Relaxed structures from a DFT study of these cases:
- bis(cyclopentadienyl)cobalt adsorbed on a full inhibitor layer of butanethiol (bound by BuSH → C4H9S* + ½ H2; 6.1 per nm²) on bare Cu(111)
- the reaction CoCp2 → Co(C5H5)* + C5H5* (CoCp2 = bis(cyclopentadienyl)cobalt) at a full inhibitor layer of butanethiol (bound by BuSH → C4H9S* + ½ H2; 6.1 per nm²) on bare Cu(111)
- the reaction CoCp2 → C10H9Co* + H* (by C-H scission; CoCp2 = bis(cyclopentadienyl)cobalt) at a full inhibitor layer of butanethiol (bound by BuSH → C4H9S* + ½ H2; 6.1 per nm²) on bare Cu(111)
- the reaction [C4H9S]* + CoCp2 → C5H5* + [C4H9S]Co(C5H5) (CoCp2 = bis(cyclopentadienyl)cobalt) at a full inhibitor layer of butanethiol (bound by BuSH → C4H9S* + ½ H2; 6.1 per nm²) on bare Cu(111)
- bis(cyclopentadienyl)cobalt adsorbed on a full inhibitor layer of butanethiol (bound by BuSH → C4H9S* + ½ H2; 6.1 per nm²), less one molecule per cell, on bare Cu(111)
- the reaction CoCp2 → C10H9Co* + H* (by C-H scission; CoCp2 = bis(cyclopentadienyl)cobalt) at a full inhibitor layer of butanethiol (bound by BuSH → C4H9S* + ½ H2; 6.1 per nm²), less one molecule per cell, on bare Cu(111)
- the reaction [C4H9S]* + CoCp2 → C5H5* + [C4H9S]Co(C5H5) (CoCp2 = bis(cyclopentadienyl)cobalt) at a full inhibitor layer of butanethiol (bound by BuSH → C4H9S* + ½ H2; 6.1 per nm²), less one molecule per cell, on bare Cu(111)
- the reaction CoCp2 → Co(C5H5)* + C5H5* (CoCp2 = bis(cyclopentadienyl)cobalt) at a full inhibitor layer of butanethiol (bound by BuSH → C4H9S* + ½ H2; 6.1 per nm²), less one molecule per cell, on bare Cu(111)

They can include metastable forms and reference structures, such as a clean host or a free molecule. Learned potentials proposed many of the starting structures, and made any amorphous part.

A slab (C42CoCu108H82S8, net moment 0.7 μB), relaxed in r2SCAN+rVV10 with the first 54 atoms held:
241
Lattice="13.0813 0 0 -6.5407 11.3288 0 0 0 30" pbc="T T F"
Cu 2.907 0 6
Cu 7.267 0 6
Cu 11.628 0 6
Cu 0.727 1.259 6
Cu 5.087 1.259 6
Cu 9.448 1.259 6
Cu -1.454 2.518 6
Cu 2.907 2.518 6
Cu 7.267 2.518 6
Cu 0.727 3.776 6
Cu 5.087 3.776 6
Cu 9.448 3.776 6
Cu -1.454 5.035 6
Cu 2.907 5.035 6
Cu 7.267 5.035 6
Cu -3.634 6.294 6
Cu 0.727 6.294 6
Cu 5.087 6.294 6
Cu -1.454 7.553 6
Cu 2.907 7.553 6
Cu 7.267 7.553 6
Cu -3.634 8.811 6
Cu 0.727 8.811 6
Cu 5.087 8.811 6
Cu -5.814 10.07 6
Cu -1.453 10.07 6
Cu 2.907 10.07 6
Cu 1.454 0 8.056
Cu 5.814 0 8.056
Cu 10.174 0 8.056
Cu -0.727 1.259 8.056
Cu 3.634 1.259 8.056
Cu 7.994 1.259 8.056
Cu 1.454 2.518 8.056
Cu 5.814 2.518 8.056
Cu 10.174 2.518 8.056
Cu -0.727 3.776 8.056
Cu 3.634 3.776 8.056
Cu 7.994 3.776 8.056
Cu -2.907 5.035 8.056
Cu 1.454 5.035 8.056
Cu 5.814 5.035 8.056
Cu -0.727 6.294 8.056
Cu 3.634 6.294 8.056
Cu 7.994 6.294 8.056
Cu -2.907 7.553 8.056
Cu 1.454 7.553 8.056
Cu 5.814 7.553 8.056
Cu -5.087 8.811 8.056
Cu -0.727 8.811 8.056
Cu 3.634 8.811 8.056
Cu -2.907 10.07 8.056
Cu 1.454 10.07 8.056
Cu 5.814 10.07 8.056
Cu 2.169 1.239 10.14
Cu 6.52 1.239 10.131
Cu 10.887 1.243 10.124
Cu -0.008 2.495 10.083
Cu 4.354 2.503 10.087
Cu 8.707 2.508 10.079
Cu 2.184 3.754 10.097
Cu 6.537 3.755 10.092
Cu 10.885 3.775 10.103
Cu -0.026 5.025 10.107
Cu 4.365 5.029 10.104
Cu 8.694 5.032 10.117
Cu -2.189 6.284 10.117
Cu 2.191 6.307 10.101
Cu 6.53 6.293 10.092
Cu -0.008 7.54 10.08
Cu 4.36 7.545 10.106
Cu 8.727 7.519 10.104
Cu -2.189 8.794 10.136
Cu 2.169 8.799 10.129
Cu 6.537 8.807 10.131
Cu -4.365 10.057 10.103
Cu -0.001 10.058 10.103
Cu 4.367 10.077 10.098
Cu -2.182 11.296 10.096
Cu 2.173 11.316 10.083
Cu 6.545 11.308 10.129
Cu 5.075 1.237 12.14
Cu 9.443 1.257 12.138
Cu 7.241 2.549 12.136
Cu -1.474 2.569 12.098
Cu 5.069 3.718 12.117
Cu 9.391 3.731 12.102
Cu 0.74 3.779 12.097
Cu 2.907 5.045 12.105
Cu 7.247 5.032 12.143
Cu 0.767 6.265 12.097
Cu -1.422 7.485 12.146
Cu 7.28 7.497 12.12
Cu -3.605 8.761 12.147
Cu 5.119 8.821 12.137
Cu 2.895 10.101 12.094
Cu -3.623 11.254 12.138
Cu 0.728 11.259 12.145
Cu 0.75 1.278 12.181
Cu 2.896 2.583 12.164
Cu -1.383 5.032 12.2
Cu 5.079 6.341 12.152
Cu 9.459 6.264 12.197
Cu 2.906 7.523 12.212
Cu 0.742 8.764 12.158
Cu -5.798 10.094 12.192
Cu -1.442 10.081 12.163
Cu 5.076 11.306 12.183
S 3.573 1.209 13.919
S 12.38 1.174 13.941
S 7.936 1.268 13.898
S 10.191 4.947 13.944
S 5.751 5.029 13.903
S -5.022 8.804 13.951
S 3.765 8.847 13.952
S -0.704 8.872 13.963
H 2.727 6.692 14.927
H 3.645 4.159 15.033
C 2.61 4.46 15.034
C 0.71 5.739 15.045
C 2.131 5.795 14.959
H 0.043 6.588 15.03
H 1.537 2.507 15.106
C 1.482 3.581 15.069
H -0.698 3.99 15.065
C 0.311 4.365 15.057
H 5.456 2.002 15.197
H 9.776 2.109 15.214
H 5.794 8.547 15.235
H 0.838 10.209 15.243
H 5.26 0.252 15.329
H 7.642 4.514 15.295
H 1.27 8.501 15.315
H -3.007 8.591 15.26
H -3.627 10.24 15.276
H 9.599 0.348 15.357
H 1.069 0.383 15.381
C 4.727 1.205 15.367
C 9.058 1.3 15.368
C 6.793 5.191 15.414
H 7.164 6.221 15.412
H 4.703 7.176 15.404
C 4.753 8.268 15.412
C -3.91 9.19 15.385
C 0.437 9.202 15.39
H 6.191 10.661 15.432
C -0.022 0.372 15.466
C -2.853 5.808 15.585
H 9.344 6.446 15.618
H -1.972 6.454 15.585
H 7.431 0.735 16.642
C 8.235 1.477 16.631
H 7.736 2.455 16.605
H 5.658 3.842 16.645
H 3.164 0.649 16.736
C -0.512 1.076 16.721
H 11.476 1.087 16.715
C 3.974 1.386 16.676
H -0.191 2.123 16.712
H 3.492 2.368 16.691
H -1.981 4.168 16.69
H 9.351 4.196 16.696
Co 1.499 4.836 16.709
C 5.988 4.888 16.668
H 5.075 5.493 16.676
H 8.102 7.878 16.708
C -4.609 8.911 16.7
C 4.203 8.851 16.699
C -0.318 9.06 16.698
H -1.158 9.762 16.707
H 4.272 9.946 16.667
C 10.236 4.837 16.756
H -0.768 8.06 16.752
H 3.134 8.622 16.773
H -5.493 9.547 16.779
H 5.439 0.284 17.785
H 5.669 2.006 17.847
H -2.841 8.466 17.833
H 1.085 10.238 17.833
H 9.577 0.382 17.898
C 4.899 1.231 17.882
C 9.064 1.352 17.904
H 9.851 2.112 17.897
H 7.709 4.528 17.876
C 6.813 5.151 17.923
H 7.166 6.188 17.897
H 4.859 7.232 17.95
C 4.925 8.324 17.936
H 1.344 8.519 17.943
H 5.993 8.545 17.86
C -3.706 9.129 17.909
C 0.56 9.282 17.926
H -3.303 10.147 17.88
C -0.02 0.388 17.993
H 1.078 0.393 18.01
H 6.233 10.663 17.952
C -2.823 5.586 18.088
H -3.615 6.339 18.082
H 3.774 4.207 18.196
H -1.884 6.145 18.157
C 2.748 4.516 18.298
H 2.885 6.744 18.286
H 1.658 2.563 18.351
C 1.62 3.64 18.384
C 0.859 5.807 18.397
C 2.28 5.855 18.35
H 0.202 6.659 18.402
H -0.558 4.081 18.48
C 0.455 4.438 18.454
C 4.197 1.272 19.233
C 8.24 1.481 19.179
H 7.7 2.431 19.206
C 6.101 4.898 19.245
C -4.415 8.897 19.237
C 4.372 8.894 19.236
C -0.22 9.247 19.235
H 4.446 9.983 19.249
H 3.41 0.514 19.299
H 7.497 0.683 19.254
C -0.564 0.991 19.283
H 11.426 0.965 19.296
H 5.742 3.868 19.318
H 10.789 3.869 19.341
C 10.087 4.705 19.322
H 8.259 7.883 19.297
H -0.968 10.041 19.273
H -0.259 2.03 19.41
H 3.733 2.241 19.423
H 9.087 4.274 19.365
H 5.241 5.558 19.377
H -0.757 8.302 19.359
H 3.317 8.641 19.369
H -5.249 9.591 19.37
H 4.903 1.085 20.046
H 8.873 1.435 20.068
H 6.776 5.07 20.087
H 4.916 8.513 20.104
H -3.733 9.03 20.08
H 0.441 9.366 20.096
H -0.209 0.438 20.156
H -2.843 5.281 20.237

A slab (C32Cu108H72S8), relaxed in r2SCAN+rVV10 with the first 54 atoms held:
220
Lattice="13.0813 0 0 -6.5407 11.3288 0 0 0 27.5" pbc="T T F"
Cu 2.907 0 6
Cu 7.267 0 6
Cu 11.628 0 6
Cu 0.727 1.259 6
Cu 5.087 1.259 6
Cu 9.448 1.259 6
Cu -1.454 2.518 6
Cu 2.907 2.518 6
Cu 7.267 2.518 6
Cu 0.727 3.776 6
Cu 5.087 3.776 6
Cu 9.448 3.776 6
Cu -1.454 5.035 6
Cu 2.907 5.035 6
Cu 7.267 5.035 6
Cu -3.634 6.294 6
Cu 0.727 6.294 6
Cu 5.087 6.294 6
Cu -1.454 7.553 6
Cu 2.907 7.553 6
Cu 7.267 7.553 6
Cu -3.634 8.811 6
Cu 0.727 8.811 6
Cu 5.087 8.811 6
Cu -5.814 10.07 6
Cu -1.453 10.07 6
Cu 2.907 10.07 6
Cu 1.454 0 8.055
Cu 5.814 0 8.055
Cu 10.174 0 8.055
Cu -0.727 1.259 8.055
Cu 3.634 1.259 8.055
Cu 7.994 1.259 8.055
Cu 1.454 2.518 8.055
Cu 5.814 2.518 8.055
Cu 10.174 2.518 8.055
Cu -0.727 3.776 8.055
Cu 3.634 3.776 8.055
Cu 7.994 3.776 8.055
Cu -2.907 5.035 8.055
Cu 1.454 5.035 8.055
Cu 5.814 5.035 8.055
Cu -0.727 6.294 8.055
Cu 3.634 6.294 8.055
Cu 7.994 6.294 8.055
Cu -2.907 7.553 8.055
Cu 1.454 7.553 8.055
Cu 5.814 7.553 8.055
Cu -5.087 8.811 8.055
Cu -0.727 8.811 8.055
Cu 3.634 8.811 8.055
Cu -2.907 10.07 8.055
Cu 1.454 10.07 8.055
Cu 5.814 10.07 8.055
Cu 2.175 1.246 10.131
Cu 6.516 1.232 10.134
Cu 10.885 1.245 10.121
Cu -0.008 2.506 10.08
Cu 4.36 2.518 10.103
Cu 8.705 2.502 10.076
Cu 6.53 3.744 10.093
Cu 2.188 3.752 10.091
Cu 10.883 3.776 10.101
Cu -0.025 5.028 10.095
Cu 4.36 5.028 10.102
Cu 8.703 5.032 10.091
Cu -2.188 6.289 10.123
Cu 2.194 6.314 10.101
Cu 6.52 6.3 10.1
Cu -0.011 7.538 10.081
Cu 4.365 7.534 10.136
Cu 8.727 7.521 10.102
Cu -2.194 8.793 10.144
Cu 2.17 8.796 10.125
Cu 6.538 8.809 10.13
Cu -4.361 10.062 10.104
Cu 0.002 10.057 10.102
Cu 4.37 10.071 10.115
Cu -2.18 11.301 10.092
Cu 2.174 11.312 10.085
Cu 6.545 11.313 10.119
Cu 9.434 1.25 12.135
Cu 0.762 1.297 12.147
Cu 7.234 2.535 12.143
Cu -1.485 2.579 12.095
Cu 9.366 3.725 12.094
Cu 0.749 3.796 12.093
Cu 7.247 5.014 12.08
Cu 2.886 5.053 12.097
Cu 0.766 6.266 12.098
Cu 7.285 7.46 12.129
Cu 2.881 10.093 12.098
Cu -3.611 11.261 12.139
Cu 5.055 1.253 12.15
Cu 2.904 2.614 12.17
Cu 5.102 3.752 12.168
Cu -1.357 5.033 12.185
Cu 5.097 6.286 12.218
Cu 9.451 6.251 12.196
Cu -1.432 7.481 12.168
Cu 2.895 7.515 12.23
Cu -3.633 8.765 12.159
Cu 0.728 8.764 12.151
Cu 5.142 8.798 12.161
Cu -5.799 10.12 12.167
Cu -1.449 10.092 12.151
Cu 0.715 11.26 12.156
Cu 5.073 11.307 12.187
S -0.665 1.244 13.891
S 7.936 1.227 13.913
S 3.407 1.262 13.92
S -2.813 4.915 13.886
S -0.773 8.816 13.937
S 3.747 8.801 13.929
S 7.902 8.797 13.919
S 5.12 4.949 14.068
H 7.258 4.13 14.89
H 7.159 5.901 14.968
H 5.358 2.091 15.076
H 9.71 0.224 15.203
H 1.101 0.252 15.174
H 9.806 1.997 15.223
C 6.613 4.972 15.162
H -3.164 8.523 15.227
H 1.076 9.712 15.2
H 5.162 0.34 15.274
C 9.13 1.144 15.327
C 4.638 1.3 15.298
H -1.896 6.582 15.33
H 5.449 7.83 15.324
H 1.027 7.942 15.288
H -3.779 10.173 15.304
C 0.046 0.434 15.388
C 0.422 8.85 15.357
C -4.066 9.119 15.365
C -2.637 5.796 15.495
H 3.88 7.033 15.542
C 4.38 8.001 15.477
H 6.075 10.802 15.471
H -3.603 6.26 15.708
H -1.288 4.348 16.331
H 0.469 2.202 16.528
C 8.358 1.174 16.631
C -0.134 1.291 16.626
C 3.919 1.535 16.614
H 3.474 2.538 16.607
C -2.232 4.836 16.597
C 6.151 4.883 16.608
H 7.972 7.738 16.63
H 4.642 9.813 16.607
H 7.647 0.34 16.656
H 3.083 0.831 16.701
H 11.904 1.612 16.706
H 7.749 2.084 16.664
H 5.561 3.969 16.74
H 10.1 4.04 16.671
H -1.056 8.098 16.712
C -4.782 8.784 16.657
C -0.35 8.933 16.661
C 4.106 8.861 16.695
H 3.042 9.114 16.73
H 7.384 9.38 16.739
H -0.962 9.842 16.663
H 5.469 5.713 16.818
H 7.966 4.061 17.44
H 7.895 5.808 17.461
C 7.292 4.907 17.619
H 5.69 2.051 17.733
H 1.306 0.197 17.793
H 9.866 0.201 17.819
H 5.256 0.364 17.823
C 4.834 1.375 17.824
H 9.978 1.948 17.815
H -3.003 8.394 17.795
C 0.265 0.525 17.884
C 9.265 1.116 17.856
C -2.101 5.542 17.944
H -1.275 6.26 17.891
H 1.152 7.999 17.89
C 0.542 8.91 17.898
C -3.904 9.008 17.883
H 1.246 9.748 17.853
H -3.554 10.048 17.899
H 6.208 10.938 17.941
H 5.578 7.919 17.954
C 4.509 8.162 17.992
H -3.007 6.129 18.136
H 3.981 7.203 18.059
H -0.965 3.984 18.928
C 4.112 1.631 19.139
H 0.696 2.233 19.147
C -1.865 4.577 19.095
C 6.79 4.874 19.057
H 7.764 0.36 19.232
C 8.487 1.178 19.164
C 0.092 1.322 19.167
H 7.929 2.115 19.242
H 3.714 2.649 19.173
H 10.377 3.883 19.201
H 6.198 3.975 19.244
H 8.125 7.638 19.193
C -4.625 8.681 19.183
C -0.256 8.986 19.195
C 4.213 8.993 19.234
H -0.866 9.893 19.228
H 4.755 9.942 19.218
H 3.269 0.945 19.265
H 12.131 1.616 19.309
H 6.151 5.736 19.265
H -0.934 8.135 19.291
H 3.147 9.227 19.304
H 7.569 9.307 19.31
H 7.615 4.887 19.774
H 0.398 0.742 20.041
H 9.151 1.11 20.029
H 4.778 1.504 19.995
H -1.749 5.105 20.044
H 4.5 8.464 20.146
H -3.979 8.832 20.051
H 0.4 8.992 20.068

A slab (C42CoCu108H82S8), relaxed in r2SCAN+rVV10 with the first 54 atoms held:
241
Lattice="13.0813 0 0 -6.5407 11.3288 0 0 0 30" pbc="T T F"
Cu 2.907 0 6
Cu 7.267 0 6
Cu 11.628 0 6
Cu 0.727 1.259 6
Cu 5.087 1.259 6
Cu 9.448 1.259 6
Cu -1.454 2.518 6
Cu 2.907 2.518 6
Cu 7.267 2.518 6
Cu 0.727 3.776 6
Cu 5.087 3.776 6
Cu 9.448 3.776 6
Cu -1.454 5.035 6
Cu 2.907 5.035 6
Cu 7.267 5.035 6
Cu -3.634 6.294 6
Cu 0.727 6.294 6
Cu 5.087 6.294 6
Cu -1.454 7.553 6
Cu 2.907 7.553 6
Cu 7.267 7.553 6
Cu -3.634 8.811 6
Cu 0.727 8.811 6
Cu 5.087 8.811 6
Cu -5.814 10.07 6
Cu -1.453 10.07 6
Cu 2.907 10.07 6
Cu 1.454 0 8.056
Cu 5.814 0 8.056
Cu 10.174 0 8.056
Cu -0.727 1.259 8.056
Cu 3.634 1.259 8.056
Cu 7.994 1.259 8.056
Cu 1.454 2.518 8.056
Cu 5.814 2.518 8.056
Cu 10.174 2.518 8.056
Cu -0.727 3.776 8.056
Cu 3.634 3.776 8.056
Cu 7.994 3.776 8.056
Cu -2.907 5.035 8.056
Cu 1.454 5.035 8.056
Cu 5.814 5.035 8.056
Cu -0.727 6.294 8.056
Cu 3.634 6.294 8.056
Cu 7.994 6.294 8.056
Cu -2.907 7.553 8.056
Cu 1.454 7.553 8.056
Cu 5.814 7.553 8.056
Cu -5.087 8.811 8.056
Cu -0.727 8.811 8.056
Cu 3.634 8.811 8.056
Cu -2.907 10.07 8.056
Cu 1.454 10.07 8.056
Cu 5.814 10.07 8.056
Cu 2.16 1.238 10.11
Cu 6.53 1.248 10.126
Cu 10.888 1.248 10.127
Cu -0.009 2.526 10.116
Cu 4.342 2.501 10.1
Cu 8.714 2.517 10.081
Cu 2.161 3.747 10.141
Cu 6.54 3.758 10.09
Cu 10.896 3.768 10.116
Cu 4.359 5.02 10.106
Cu 8.697 5.034 10.103
Cu -2.182 6.279 10.083
Cu 2.182 6.292 10.097
Cu 6.531 6.29 10.084
Cu 0.001 7.537 10.09
Cu 4.363 7.534 10.092
Cu 8.732 7.526 10.108
Cu -2.195 8.81 10.122
Cu 2.164 8.808 10.126
Cu 6.53 8.802 10.12
Cu -4.371 10.049 10.088
Cu -0.004 10.066 10.113
Cu 4.357 10.067 10.079
Cu -2.18 11.309 10.11
Cu 2.175 11.321 10.092
Cu 6.547 11.313 10.111
Cu 0.001 4.995 10.152
Cu 5.122 1.247 12.15
Cu 9.437 1.288 12.148
Cu -1.486 2.593 12.149
Cu 7.26 2.579 12.137
Cu 5.068 3.723 12.108
Cu 9.399 3.772 12.105
Cu 2.932 5.04 12.098
Cu 7.259 5.047 12.13
Cu 0.755 6.286 12.119
Cu -1.454 7.522 12.081
Cu 2.922 7.531 12.14
Cu 7.278 7.51 12.109
Cu 5.112 8.804 12.124
Cu 2.905 10.146 12.109
Cu -3.661 11.268 12.091
Cu 5.095 11.273 12.123
Cu 0.687 1.253 12.174
Cu 2.932 2.471 12.204
Cu -1.408 5.064 12.163
Cu -3.622 6.277 12.171
Cu 5.093 6.335 12.156
Cu -3.617 8.779 12.167
Cu 0.75 8.787 12.176
Cu -5.807 10.09 12.174
Cu -1.468 10.096 12.179
Cu 0.732 11.282 12.155
Cu 0.722 3.795 12.427
H 1.491 2.431 13.015
S 12.061 1.22 13.916
S 7.935 1.366 13.921
S 5.845 5.057 13.915
S 3.678 8.97 13.888
S 3.896 1.196 14.022
S -2.83 5.025 13.952
S -5.041 8.882 13.96
S -0.671 8.996 13.971
C 1.178 4.81 14.064
H 3.271 4.044 14.352
C 2.575 4.865 14.454
C 0.644 6.037 14.6
H -0.399 6.303 14.591
C 2.894 6.133 15.034
C 1.684 6.865 15.125
H 0.779 0.273 15.215
H 9.706 2.414 15.18
H 0.766 2.048 15.31
H 7.307 6.37 15.274
H 3.873 6.458 15.338
H -2.08 6.883 15.318
H 5.401 8.114 15.334
H 1.138 9.911 15.292
H 5.432 9.874 15.255
H -3.878 10.493 15.329
H 9.659 0.662 15.414
C 0.142 1.15 15.354
C 9.047 1.567 15.385
H 5.739 1.964 15.377
H 7.729 4.646 15.351
C 6.904 5.362 15.397
C -2.874 6.14 15.427
H -3.824 6.672 15.4
H -3.094 8.918 15.377
C 4.775 9.01 15.38
C -4.059 9.422 15.439
C 0.052 9.883 15.427
H -0.31 10.911 15.376
C 4.658 1.936 15.533
H 1.577 7.864 15.506
H 4.303 2.966 15.611
Co 1.617 5.242 16.241
H 11.678 0.258 16.548
C 12.402 1.074 16.631
H 7.694 2.69 16.627
H -1.773 4.775 16.647
H 4.635 0.119 16.692
H 7.511 0.951 16.747
C 8.255 1.749 16.667
H 11.79 1.979 16.709
H 5.623 4.245 16.705
H 9.576 4.553 16.718
C 6.098 5.23 16.678
C -2.722 5.318 16.692
H 5.288 5.968 16.672
H 8.049 8.005 16.721
H -0.086 8.132 16.68
H 3.244 8.257 16.697
C -4.815 9.079 16.709
C 3.964 9.08 16.665
C -0.358 9.193 16.718
H 7.291 9.571 16.685
H 3.372 10.004 16.667
H 3.172 1.052 16.801
C 4.265 1.146 16.769
H -1.449 9.217 16.8
H 2.408 2.795 17.271
H -0.213 3.431 17.339
C 1.989 3.742 17.562
C 0.608 4.081 17.585
H 9.893 2.531 17.825
H 9.731 0.794 17.894
C 0.155 0.873 17.893
H 1.009 1.548 17.891
C 9.155 1.725 17.899
H 7.765 4.71 17.925
C 2.737 4.901 17.915
C 6.942 5.431 17.93
C 0.507 5.458 17.934
H 7.402 6.42 17.883
H -3.735 6.73 17.943
H -2.017 6.934 17.936
H 5.429 8.103 17.906
C 4.832 9.023 17.919
H 1.348 9.85 17.858
H 5.551 9.843 17.893
H -5.957 11.2 17.874
H 5.866 1.8 18.045
H 3.81 4.976 17.95
H -0.397 6.035 17.999
C -2.801 6.168 17.955
H -3.08 8.986 17.969
C -4.061 9.466 17.978
C 0.257 9.829 17.962
H -3.867 10.541 17.966
H -0.06 10.873 18.024
C 4.773 1.787 18.058
H 4.467 2.835 18.083
C 1.819 5.96 18.15
H 2.072 6.982 18.381
H 11.605 0.391 19.248
C 12.453 1.074 19.184
C 8.403 1.846 19.218
C 6.166 5.312 19.235
C -2.722 5.354 19.24
H 0.217 8.071 19.244
C -0.126 9.108 19.249
C 4.032 9.105 19.212
H 3.415 10.008 19.238
H 4.563 0.041 19.337
C 4.276 1.095 19.32
H -1.023 2.092 19.25
H 7.809 2.763 19.258
H 5.703 4.327 19.339
H 9.526 4.65 19.306
H -1.8 4.77 19.292
H 5.373 6.062 19.297
H 8.116 8.017 19.329
H 3.363 8.251 19.332
C -4.785 9.094 19.267
H 7.327 9.59 19.344
H 7.719 1.006 19.363
H 3.184 1.14 19.387
H -1.212 9.09 19.382
H 0.003 0.905 20.059
H 9.094 1.862 20.065
H 6.823 5.46 20.095
H -2.758 5.997 20.123
H 4.69 9.128 20.084
H -4.197 9.381 20.143
H 0.307 9.596 20.125
H 4.683 1.567 20.217
